Relaxed structures from a DFT study of an O vacancy holding one H in amorphous In-Ga-Zn oxide (In:Ga:Zn = 5:1:3)

They can include metastable forms and reference structures, such as a clean host or a free molecule. Learned potentials proposed many of the starting structures, and made any amorphous part.

A periodic cell (Ga8HIn40O95Zn24, charge +1), relaxed in r2SCAN:
168
Lattice="12.8931 0 0 0 12.8931 0 0 0 12.8931" pbc="T T T"
In 1.008 10.538 0.029
O 3.915 4.066 0.139
In 9.905 8.441 0.239
O 11.511 1.415 0.38
O 1.484 2.639 0.428
Zn 2.712 5.577 0.554
O 4.739 11.849 0.575
O 8.847 12.565 0.616
Zn 0.217 4.121 0.69
O 4.212 6.967 0.671
In 6.302 6.59 0.766
O 1.947 12.272 0.783
O 6.045 1.891 1.05
O 0.008 9.16 1.097
Zn 7.972 1.367 1.244
O 8.245 7.222 1.168
O 9.393 2.765 1.303
O 7.037 4.645 1.336
In 3.332 2.339 1.391
In 9.217 4.922 1.422
O 1.001 5.748 1.415
O 7.207 10.162 1.489
Zn 0.83 7.597 1.825
O 4.539 9.566 1.81
O 10.571 6.419 2.018
O 9.937 9.393 2.136
In 8.799 11.29 2.259
In 3.66 11.763 2.295
In 11.103 1.807 2.43
O 12.162 3.764 2.449
Ga 4.152 7.843 2.392
Zn 11.809 9.554 2.649
O 3.817 0.91 2.822
O 2.611 3.621 2.894
O 5.508 6.56 2.917
O 2.414 7.84 2.925
O 7.377 0.807 3.092
Zn 5.613 1.525 3.085
O 0.123 1.173 3.229
In 9.088 7.551 3.191
O 10.028 12.815 3.227
In 12.038 5.741 3.329
In 6.203 9.83 3.304
In 6.709 4.844 3.412
O 12.491 7.82 3.496
O 8.712 5.299 3.567
In 0.836 3.119 3.75
O 2.292 11.202 3.831
O 5.399 3.348 3.923
O 5.2 11.581 3.964
Ga 8.648 1.377 4.246
O 10.188 2.398 4.223
Zn 3.695 4.331 4.21
O 4.587 8.674 4.221
O 11.998 10.743 4.202
O 8.057 10.83 4.212
O 7.277 8.157 4.301
Zn 2.751 9.381 4.305
In 0.52 12.41 4.413
O 0.899 5.304 4.557
Zn 2.055 6.808 4.558
Ga 5.499 7.215 4.952
O 10.056 8.235 5.008
In 10.277 11.89 5.115
O 11.198 5.238 5.242
O 3.804 6.1 5.2
Zn 6.752 12.161 5.231
O 7.757 2.857 5.273
In 9.464 4.11 5.253
In 12.22 8.709 5.37
In 3.685 12.114 5.385
O 6.463 5.58 5.464
O 1.512 8.461 5.518
O 8.493 0.218 5.71
O 1.965 0.3 5.766
In 8.281 9.355 5.804
O 0.711 2.978 5.874
O 11.922 0.036 6.018
O 5.243 0.38 6.134
In 5.889 3.544 6.069
O 3.706 3.562 6.126
Zn 2.408 2.091 6.443
Zn 10.134 6.786 6.373
O 3.641 10.324 6.546
In 0.129 5.219 6.558
In 11.98 2.061 6.74
O 5.699 7.96 6.728
O 6.764 10.703 6.77
O 9.588 10.781 6.769
Ga 3.587 5.293 6.903
O 12.589 10.05 6.942
Zn 8.259 1.693 7.006
O 10.017 2.661 7.046
O 8.964 5.328 7.003
O 12.002 7.129 6.994
In 1.762 9.53 7.265
Ga 5.255 9.69 7.258
In 7.108 6.428 7.377
O 8.605 8.003 7.408
O 1.984 5.754 7.594
Zn 12.688 12.01 7.647
O 6.401 2.386 7.696
Ga 5.043 1.062 7.822
O 5.207 5.207 7.837
Zn 10.908 10.097 7.965
Zn 8.128 11.714 7.978
O 3.266 1.504 8.119
O 12.175 4.058 8.118
O 12.733 1.142 8.506
O 1.467 11.346 8.505
In 9.966 4.135 8.571
O 8.602 0.659 8.663
Zn 11.595 7.27 8.87
O 2.175 8.436 8.951
O 5.007 9.851 9.116
O 11.348 11.649 9.136
In 1.952 0.361 9.219
O 5.839 0.39 9.303
In 10.629 0.694 9.36
O 7.968 4.078 9.45
In 8.631 8.665 9.392
O 10.713 8.889 9.43
O 6.961 7.006 9.466
O 8.107 10.636 9.616
In 2.052 6.366 9.684
In 7.082 2.104 9.784
O 10.237 5.904 9.791
In 5.376 5.232 9.92
In 0.102 3.272 9.951
Zn 5.388 11.566 9.978
O 10.779 2.708 10.087
O 2.037 4.254 10.102
O 12.845 6.561 10.124
Zn 5.458 8.274 10.111
In 2.349 10.116 10.114
O 4.108 6.842 10.341
O 3.315 12.001 10.352
O 5.206 3.263 10.578
Zn 11.518 10.47 10.728
O 1.319 1.615 10.779
In 8.315 5.678 10.794
O 0.348 9.536 11.064
O 9.843 0.374 11.236
In 3.104 2.947 11.284
Ga 11.269 5.622 11.385
O 8.6 7.861 11.422
In 8.486 11.656 11.452
Ga 0.202 7.763 11.578
O 6.447 11.851 11.628
O 7.726 2.307 11.78
O 12.331 4.191 11.791
O 6.463 5.524 11.782
H 7.716 8.117 11.75
O 1.848 6.997 11.917
In 9.902 2.497 12.061
Zn 3.521 7.982 12.052
O 2.922 9.838 12.117
O 10.081 10.359 12.119
O 9.665 4.812 12.215
O 12.535 11.969 12.157
Zn 3.315 12.347 12.221
O 11.437 7.272 12.259
O 3.88 1.345 12.364
In 6.087 3.524 12.623
Zn 5.73 0.447 12.7
In 0.601 0.881 12.741
Zn 10.764 12.457 12.824
In 5.685 10.029 12.89

A periodic cell (Ga8HIn40O95Zn24, charge +1), relaxed in HSE06:
168
Lattice="12.8931 0 0 0 12.8931 0 0 0 12.8931" pbc="T T T"
In 5.705 10.028 0.01
In 0.966 10.557 0.049
O 3.915 4.047 0.142
In 9.867 8.449 0.222
O 11.508 1.428 0.384
O 1.459 2.635 0.426
Zn 2.731 5.593 0.52
O 4.722 11.829 0.564
O 8.85 12.546 0.625
Zn 0.215 4.133 0.71
In 6.309 6.594 0.744
O 4.228 6.977 0.664
O 1.92 12.286 0.774
O 6.083 1.886 1.011
O 0.034 9.163 1.13
O 8.243 7.228 1.162
Zn 7.993 1.356 1.253
O 9.399 2.773 1.277
O 7.027 4.66 1.33
In 3.29 2.343 1.378
In 9.201 4.915 1.426
O 1.034 5.747 1.4
O 7.206 10.163 1.5
Zn 0.838 7.583 1.849
O 4.549 9.562 1.814
O 10.556 6.381 2.053
O 9.935 9.379 2.122
In 8.8 11.276 2.264
In 3.672 11.776 2.293
In 11.105 1.816 2.427
Ga 4.164 7.844 2.392
O 12.17 3.77 2.476
Zn 11.801 9.531 2.661
O 3.843 0.92 2.762
O 2.601 3.571 2.936
O 5.519 6.574 2.906
O 2.433 7.826 2.935
Zn 5.623 1.565 3.043
O 7.377 0.826 3.093
In 9.085 7.543 3.183
O 10.028 12.799 3.225
O 0.101 1.179 3.251
In 6.201 9.831 3.306
In 6.696 4.877 3.404
In 12.016 5.73 3.37
O 12.491 7.798 3.516
O 8.692 5.286 3.571
In 0.82 3.115 3.772
O 2.303 11.207 3.812
O 5.428 3.365 3.93
O 5.189 11.578 3.959
Ga 8.642 1.372 4.25
O 10.15 2.414 4.178
Zn 3.703 4.304 4.225
O 4.598 8.674 4.222
O 12.017 10.743 4.203
O 8.036 10.82 4.195
O 7.29 8.157 4.292
Zn 2.749 9.378 4.278
In 0.534 12.412 4.401
O 0.884 5.307 4.585
Zn 2.056 6.806 4.574
Ga 5.497 7.219 4.958
O 10.065 8.224 4.995
In 10.308 11.905 5.107
O 3.806 6.09 5.204
Zn 6.757 12.149 5.237
O 7.769 2.844 5.314
In 9.457 4.103 5.254
O 11.193 5.212 5.262
In 12.235 8.703 5.377
In 3.696 12.092 5.391
O 6.46 5.582 5.469
O 1.523 8.477 5.522
O 8.512 0.209 5.703
O 1.996 0.303 5.717
In 8.299 9.353 5.781
O 0.713 2.97 5.888
O 11.942 0.039 6.003
O 3.736 3.558 6.14
In 5.911 3.553 6.074
O 5.242 0.336 6.168
Zn 2.426 2.082 6.436
Zn 10.136 6.775 6.359
In 0.136 5.212 6.58
O 3.654 10.322 6.56
O 5.702 7.955 6.724
O 9.61 10.773 6.728
In 12.008 2.044 6.767
O 6.791 10.686 6.753
Ga 3.602 5.291 6.907
O 12.603 10.031 6.945
Zn 8.286 1.692 7.004
O 10.058 2.669 7.036
O 8.965 5.325 7.005
O 12.004 7.112 6.99
In 1.781 9.538 7.265
Ga 5.279 9.69 7.252
In 7.114 6.435 7.37
O 8.594 8.012 7.397
O 2.001 5.745 7.61
O 6.388 2.385 7.695
Zn 12.671 12 7.654
Ga 5.041 1.06 7.832
O 5.213 5.22 7.851
Zn 10.91 10.085 7.949
Zn 8.167 11.7 7.964
O 3.258 1.482 8.118
O 12.203 4.052 8.147
O 12.716 1.089 8.502
O 1.459 11.355 8.501
In 9.991 4.125 8.567
O 8.622 0.663 8.652
Zn 11.597 7.257 8.872
O 2.168 8.468 8.962
O 5.08 9.858 9.101
O 11.316 11.639 9.132
In 1.941 0.366 9.224
O 5.828 0.416 9.329
In 10.632 0.687 9.379
O 8.015 4.054 9.436
In 8.623 8.664 9.378
O 10.695 8.872 9.406
O 6.97 6.992 9.454
O 8.149 10.636 9.608
In 2.054 6.39 9.691
In 7.083 2.117 9.767
O 10.244 5.884 9.796
In 5.355 5.256 9.926
In 0.11 3.325 9.999
Zn 5.369 11.578 9.984
O 10.804 2.697 10.101
O 2.042 4.28 10.147
O 12.856 6.58 10.128
Zn 5.458 8.283 10.109
In 2.256 10.137 10.134
O 4.103 6.859 10.339
O 3.281 11.992 10.347
O 5.202 3.294 10.578
Zn 11.469 10.446 10.713
O 1.306 1.637 10.764
In 8.309 5.659 10.767
O 0.303 9.542 11.084
O 9.819 0.377 11.238
In 3.119 2.949 11.278
Ga 11.235 5.636 11.411
O 8.586 7.852 11.4
In 8.479 11.654 11.449
Ga 0.192 7.765 11.586
O 6.451 11.837 11.633
O 7.73 2.34 11.743
H 7.705 8.106 11.72
O 12.317 4.227 11.808
O 6.469 5.522 11.77
O 1.848 7.026 11.91
In 9.885 2.506 12.048
Zn 3.505 8.029 12.078
O 2.853 9.868 12.116
O 10.047 10.345 12.108
O 9.64 4.827 12.218
O 12.519 11.984 12.166
Zn 3.293 12.331 12.223
O 11.422 7.286 12.27
O 3.858 1.342 12.355
In 6.095 3.525 12.613
Zn 5.702 0.437 12.695
In 0.587 0.888 12.727
Zn 10.751 12.481 12.825

A periodic cell (Ga8HIn40O95Zn24, charge +1), relaxed in r2SCAN:
168
Lattice="12.8931 0 0 0 12.8931 0 0 0 12.8931" pbc="T T T"
In 5.477 10.056 0.029
O 3.86 4.067 0.082
In 9.871 8.435 0.099
O 11.485 1.419 0.412
Zn 2.687 5.597 0.485
O 4.284 6.876 0.544
O 1.417 2.589 0.611
Zn 0.244 4.148 0.698
O 4.759 11.907 0.659
O 8.854 12.561 0.66
O 1.97 12.288 0.851
O 0.333 9.288 1.048
O 6.063 1.938 1.088
O 8.112 7.72 1.241
Zn 7.967 1.37 1.334
O 7.096 4.796 1.281
In 3.329 2.408 1.392
O 9.394 2.739 1.388
In 9.196 4.863 1.434
O 1.004 5.818 1.435
H 7.619 9.243 1.44
O 7.244 10.172 1.565
Zn 0.991 7.691 1.833
O 10.479 6.439 1.949
O 4.622 9.519 2.017
O 10.062 9.484 2.025
Ga 4.193 7.725 2.155
In 8.946 11.321 2.311
O 12.145 3.811 2.441
In 3.62 11.906 2.353
In 11.111 1.853 2.481
Zn 11.953 9.641 2.464
O 3.839 1.034 2.868
O 2.649 3.718 2.901
O 2.577 7.878 2.995
Zn 5.639 1.675 3.109
O 7.387 0.912 3.212
In 12.063 5.815 3.215
O 5.267 6.711 3.241
In 9.127 7.624 3.159
O 10.031 0.025 3.309
O 0.111 1.227 3.254
In 6.592 5.132 3.253
O 12.512 7.883 3.378
O 8.632 5.392 3.538
In 6.182 9.843 3.477
In 0.864 3.171 3.723
O 2.31 11.233 3.855
O 5.504 3.492 3.954
O 5.21 11.67 3.97
O 11.995 10.77 4.125
O 8.136 10.862 4.205
Zn 3.733 4.349 4.25
O 7.325 8.198 4.319
Zn 2.865 9.411 4.311
Ga 8.698 1.405 4.365
O 10.249 2.445 4.382
In 0.512 12.427 4.381
O 0.868 5.352 4.515
Zn 2.047 6.831 4.579
O 4.748 8.979 4.873
O 10.095 8.26 4.982
In 9.401 4.235 5.123
O 11.163 5.324 5.139
Ga 5.317 7.189 5.112
In 10.29 11.881 5.149
Zn 6.745 12.236 5.214
O 3.725 6.095 5.339
In 12.225 8.755 5.269
In 3.643 12.216 5.4
O 7.843 2.854 5.491
O 6.478 5.652 5.493
O 1.501 8.518 5.464
O 1.929 0.404 5.688
O 8.49 0.195 5.784
In 8.337 9.344 5.802
O 0.69 3.031 5.854
O 11.943 0.005 6.01
O 3.707 3.494 6.115
In 5.924 3.559 6.118
O 5.232 0.351 6.232
Zn 10.191 6.799 6.358
Zn 2.363 2.104 6.511
In 0.078 5.218 6.504
O 3.479 10.498 6.603
In 12.003 2.031 6.702
O 6.731 10.649 6.664
Ga 5.121 9.712 6.83
O 9.58 10.772 6.798
O 12.499 10.034 6.918
Ga 3.524 5.17 6.968
O 9.082 5.248 7
O 12.03 7.143 6.979
Zn 8.194 1.634 7.131
O 5.532 7.879 7.064
In 7.239 6.369 7.321
In 1.659 9.526 7.262
O 8.635 7.989 7.417
O 10.09 2.189 7.494
O 1.915 5.695 7.573
Zn 12.678 11.98 7.647
O 6.313 2.323 7.781
O 5.193 5.078 7.791
Ga 4.953 1.005 7.926
Zn 8.133 11.646 7.908
Zn 10.878 10.067 8.022
O 12.138 4.025 8.062
O 3.17 1.449 8.204
O 1.509 11.341 8.412
O 12.764 1.145 8.503
In 10.002 4.035 8.591
O 8.393 0.508 8.792
Zn 11.545 7.274 8.853
O 2.332 8.403 8.864
Zn 5.068 7.976 9.023
O 4.839 9.922 9.035
O 11.307 11.691 9.122
In 1.751 0.359 9.294
In 10.532 0.761 9.272
O 6.952 6.866 9.338
O 5.617 0.303 9.478
O 7.999 3.982 9.451
In 8.548 8.56 9.51
O 10.635 8.868 9.462
In 2.009 6.326 9.626
O 7.897 10.568 9.6
In 5.499 5.15 9.844
O 10.306 5.828 9.78
Zn 5.959 11.322 9.794
In 7.006 2.024 9.859
In 2.77 10.132 9.932
In 0.095 3.289 9.953
O 2.057 4.226 10.009
O 12.853 6.628 10.076
O 10.836 2.708 10.192
O 4.121 6.729 10.159
O 5.242 3.242 10.608
Zn 11.635 10.555 10.738
In 8.401 5.604 10.765
O 2.409 11.962 10.818
O 1.29 1.718 10.862
O 0.463 9.538 10.997
O 9.836 0.366 11.216
In 3.147 2.951 11.2
Ga 11.31 5.641 11.406
O 8.512 7.68 11.444
In 8.512 11.651 11.445
Ga 0.253 7.797 11.548
O 6.507 5.522 11.697
O 6.468 11.75 11.701
O 7.695 2.28 11.842
O 12.461 4.291 11.785
Zn 3.613 7.79 11.843
O 1.875 6.938 11.853
O 3.355 9.704 11.976
O 10.075 10.352 12.019
In 9.878 2.456 12.097
O 9.728 4.763 12.242
O 12.52 11.956 12.188
O 11.505 7.296 12.272
Zn 3.382 12.511 12.292
O 3.963 1.419 12.369
Zn 5.811 0.484 12.694
In 6.082 3.649 12.71
In 6.576 7.398 12.692
In 1.237 10.615 12.67
In 0.584 0.876 12.766
Zn 10.769 12.476 12.823

A periodic cell (Ga8HIn40O95Zn24, charge +1), relaxed in HSE06:
168
Lattice="12.8931 0 0 0 12.8931 0 0 0 12.8931" pbc="T T T"
In 9.857 8.47 0.045
In 5.447 10.056 0.024
O 3.858 4.049 0.081
O 11.495 1.443 0.398
Zn 2.696 5.604 0.467
O 4.256 6.877 0.529
O 1.391 2.564 0.639
Zn 0.246 4.143 0.724
O 4.733 11.893 0.665
O 8.86 12.561 0.666
O 1.946 12.308 0.893
O 6.068 1.95 1.064
O 0.315 9.27 1.09
O 8.148 7.709 1.179
Zn 7.973 1.384 1.321
O 7.114 4.731 1.305
In 3.302 2.415 1.376
O 9.413 2.739 1.354
In 9.194 4.848 1.436
O 1.031 5.801 1.439
H 7.639 9.254 1.394
O 7.27 10.174 1.518
Zn 0.982 7.663 1.846
O 10.491 6.386 1.985
O 4.669 9.473 2.011
O 10.068 9.479 2.005
Ga 4.208 7.696 2.141
In 8.966 11.317 2.299
In 3.622 11.953 2.365
In 11.114 1.854 2.467
O 12.157 3.804 2.471
Zn 11.942 9.61 2.512
O 3.866 1.06 2.835
O 2.635 3.672 2.932
O 2.593 7.866 2.99
Zn 5.656 1.73 3.075
In 9.147 7.623 3.111
O 7.383 0.924 3.201
In 6.604 5.126 3.246
O 5.233 6.647 3.244
O 10.057 0.001 3.294
O 0.087 1.225 3.29
In 12.05 5.791 3.265
O 12.533 7.85 3.426
In 6.223 9.837 3.415
O 8.62 5.392 3.551
In 0.852 3.154 3.741
O 2.327 11.244 3.849
O 5.526 3.51 3.985
O 5.196 11.625 3.976
O 7.386 8.226 4.228
Zn 2.845 9.41 4.242
O 12.021 10.765 4.157
O 8.109 10.879 4.16
O 10.191 2.468 4.304
Zn 3.733 4.306 4.263
Ga 8.677 1.421 4.353
In 0.526 12.428 4.383
O 0.858 5.34 4.547
Zn 2.014 6.837 4.576
O 4.774 8.918 4.805
O 10.126 8.244 4.958
In 9.392 4.231 5.125
Ga 5.235 7.109 5.099
In 10.326 11.93 5.148
O 11.169 5.274 5.165
Zn 6.764 12.228 5.188
In 12.246 8.75 5.306
O 3.673 6.06 5.354
In 3.667 12.203 5.415
O 7.843 2.861 5.514
O 6.454 5.677 5.509
O 1.531 8.545 5.475
O 1.964 0.387 5.668
In 8.391 9.354 5.727
O 8.511 0.204 5.758
O 0.712 3.013 5.868
O 11.979 0.009 6.015
O 3.73 3.474 6.132
In 5.936 3.571 6.145
O 5.252 0.31 6.257
Zn 10.188 6.78 6.326
Zn 2.392 2.077 6.512
In 0.084 5.207 6.529
Ga 5.184 9.66 6.56
O 3.554 10.475 6.596
O 6.758 10.606 6.599
In 12.068 2.012 6.758
O 9.606 10.778 6.753
Ga 3.513 5.134 6.991
O 9.083 5.249 6.999
O 12.023 7.123 6.966
O 12.54 10.016 6.952
Zn 8.227 1.633 7.13
O 5.431 7.886 7.098
In 7.225 6.397 7.303
In 1.716 9.572 7.254
O 8.565 8.024 7.359
O 10.147 2.18 7.488
O 1.918 5.679 7.604
Zn 12.692 11.971 7.674
O 6.323 2.324 7.779
O 5.176 5.078 7.808
Ga 4.984 0.996 7.939
Zn 8.16 11.617 7.909
Zn 10.882 10.07 8.018
O 12.185 4.002 8.093
O 3.193 1.421 8.21
O 1.548 11.348 8.424
O 12.79 1.078 8.509
In 10.052 4.019 8.581
O 8.423 0.496 8.762
Zn 11.516 7.26 8.846
Zn 4.493 8.145 8.834
O 2.404 8.426 8.841
O 11.299 11.688 9.129
In 1.768 0.381 9.312
In 10.529 0.757 9.278
O 7.119 6.695 9.323
O 10.567 8.837 9.401
O 4.666 10.003 9.367
O 5.657 0.344 9.505
O 8.138 3.866 9.486
In 8.494 8.551 9.461
O 7.861 10.564 9.59
In 1.99 6.297 9.659
O 10.345 5.79 9.791
In 7.021 2.049 9.857
In 5.496 5.274 9.858
Zn 5.915 11.34 9.853
In 0.105 3.318 10.016
O 2.065 4.225 10.04
O 12.871 6.687 10.046
In 2.64 10.182 10.037
O 10.893 2.676 10.211
O 4.082 6.77 10.155
O 5.27 3.334 10.597
In 8.415 5.574 10.722
Zn 11.651 10.624 10.771
O 1.298 1.75 10.867
O 2.283 12.018 10.889
O 0.464 9.568 11.02
O 9.813 0.364 11.207
In 3.2 2.962 11.18
Ga 11.28 5.649 11.443
O 8.516 7.697 11.397
In 8.502 11.65 11.436
Ga 0.24 7.814 11.533
O 6.537 5.555 11.715
O 6.483 11.755 11.744
O 7.692 2.283 11.843
O 12.477 4.347 11.804
O 1.855 6.957 11.841
Zn 3.584 7.838 11.866
O 10.059 10.361 11.988
In 9.862 2.465 12.075
O 3.233 9.739 12.087
O 9.718 4.771 12.246
O 12.498 11.949 12.246
O 3.959 1.418 12.346
O 11.493 7.32 12.262
Zn 3.343 12.516 12.324
In 6.629 7.475 12.595
Zn 5.792 0.484 12.7
In 0.58 0.875 12.745
In 6.094 3.668 12.696
In 1.208 10.615 12.759
Zn 10.747 12.521 12.835
